Relaxed surfaces of InCaSrNaO4 (P2/c)

Miller indices refer to the conventional cell with roughly a = 6.0 Å, b = 6.7 Å, c = 5.9 Å, beta = 110.1°. A slab's termination, or an adsorbate's site, needn't be the most stable one. Unless it was free, the lattice is the bulk crystal's, which may come from another functional.

A (121) slab (10 Ca, 10 In, 10 Na, 40 O and 10 Sr atoms), relaxed in r2SCAN:
80
Lattice="9.5336 0 0 0.2136 9.7364 0 0 0 25.213" pbc="T T F"
Sr 2.409 3.655 7.668
Sr 4.87 1.124 7.766
O 2.23 1.17 7.834
O 7.296 1.459 7.835
O 9.417 3.394 7.848
O 4.982 3.644 7.763
Na 9.545 5.99 7.805
O 2.558 6.095 7.816
Ca 2.482 8.449 7.775
Na 7.35 8.364 7.83
O 9.706 8.821 7.776
Ca 4.922 6.066 7.855
In 9.465 1.191 7.986
In 7.171 3.612 8.026
O 7.23 5.781 8.018
O 4.871 8.425 7.962
O 2.623 8.5 10.126
Na 7.058 1.111 10.218
Ca 2.394 1.157 10.201
O 9.535 1.209 10.169
Na 4.773 3.533 10.229
Ca 9.549 3.599 10.212
O 7.186 3.759 10.167
In 7.199 6.013 10.238
O 4.985 6.2 10.184
O 7.124 8.243 10.224
Sr 9.605 8.431 10.173
In 4.89 8.451 10.186
O 4.712 0.955 10.276
O 2.354 3.534 10.273
Sr 2.518 6.006 10.273
O 9.464 5.964 10.285
O 4.848 8.617 12.428
O 7.215 6.004 12.484
O 6.907 1.038 12.644
In 4.666 1.088 12.573
Sr 9.514 1.094 12.646
O 2.461 1.299 12.576
O 4.576 3.312 12.637
In 2.371 3.524 12.64
Sr 7.056 3.518 12.567
O 0.13 3.574 12.569
Na 4.763 5.944 12.588
Na 2.487 8.404 12.625
Ca 7.185 8.388 12.562
Ca 9.598 5.96 12.651
O 9.568 8.344 12.729
O 2.402 5.731 12.785
O 4.683 1.078 14.94
O 2.324 3.656 14.937
Sr 4.732 8.342 14.94
O 7.32 8.384 14.928
O 9.384 0.852 15.046
Ca 7.021 1.013 15.001
Na 2.264 1.078 14.984
O 7.035 3.402 15.044
Ca 4.642 3.455 15.012
Na 9.512 3.501 14.995
In 2.36 5.897 15.027
Sr 7.179 5.917 15.04
O 9.66 6.105 14.989
O 2.265 8.148 15.029
In 9.585 8.335 14.976
O 4.627 5.848 15.087
In 9.399 1 17.187
In 7.105 3.421 17.227
O 9.554 8.567 17.195
O 2.379 5.923 17.251
O 7.153 1.218 17.365
O 9.274 3.153 17.378
O 4.807 3.441 17.379
Sr 2.166 3.488 17.447
O 7.078 5.527 17.437
Ca 4.768 5.899 17.438
Na 9.433 5.984 17.384
Ca 2.328 8.282 17.358
O 4.692 8.253 17.397
Na 7.239 8.358 17.408
O 2.054 0.968 17.45
Sr 4.628 0.956 17.545

A (10-1) slab (6 Ca, 6 In, 6 Na, 24 O and 6 Sr atoms), relaxed in r2SCAN:
48
Lattice="6.6786 0 0 0 6.8034 0 0 0 27.9676" pbc="T T F"
O 0.72 2.361 7.801
Sr 2.449 4.227 7.785
O 4.208 2.415 7.924
Na 5.839 4.252 7.866
O 4.259 6.132 7.94
Ca 2.471 0.85 7.963
In 5.839 0.879 8.045
O 0.75 6.059 8.099
O 5.931 0.772 10.226
O 2.456 0.759 10.295
Na 0.809 2.607 10.286
O 2.455 4.41 10.269
In 0.825 5.976 10.327
Ca 4.217 5.989 10.331
Sr 4.251 2.613 10.362
O 5.935 4.411 10.547
O 0.757 5.938 12.562
Na 5.874 0.959 12.736
O 4.218 5.934 12.727
Sr 2.412 0.958 12.768
O 4.219 2.79 12.823
Ca 2.457 4.361 12.769
In 5.861 4.367 12.772
O 0.744 2.778 12.968
O 5.934 4.325 15
O 2.46 4.313 15.144
O 2.461 1.168 15.241
In 0.817 2.736 15.196
Ca 4.221 2.741 15.198
Na 0.805 6.143 15.232
Sr 4.266 6.144 15.2
O 5.921 1.164 15.405
O 0.743 2.691 17.421
Ca 2.461 1.114 17.637
In 5.853 1.127 17.64
Sr 2.428 4.49 17.606
O 4.224 2.693 17.698
Na 5.87 4.495 17.682
O 0.748 6.33 17.742
O 4.222 6.343 17.672
O 5.928 1.044 19.868
In 0.839 6.223 19.922
O 2.419 0.971 20.028
O 2.471 4.688 20.044
Ca 4.207 6.252 20.005
Na 0.84 2.851 20.101
Sr 4.229 2.876 20.183
O 5.959 4.741 20.167
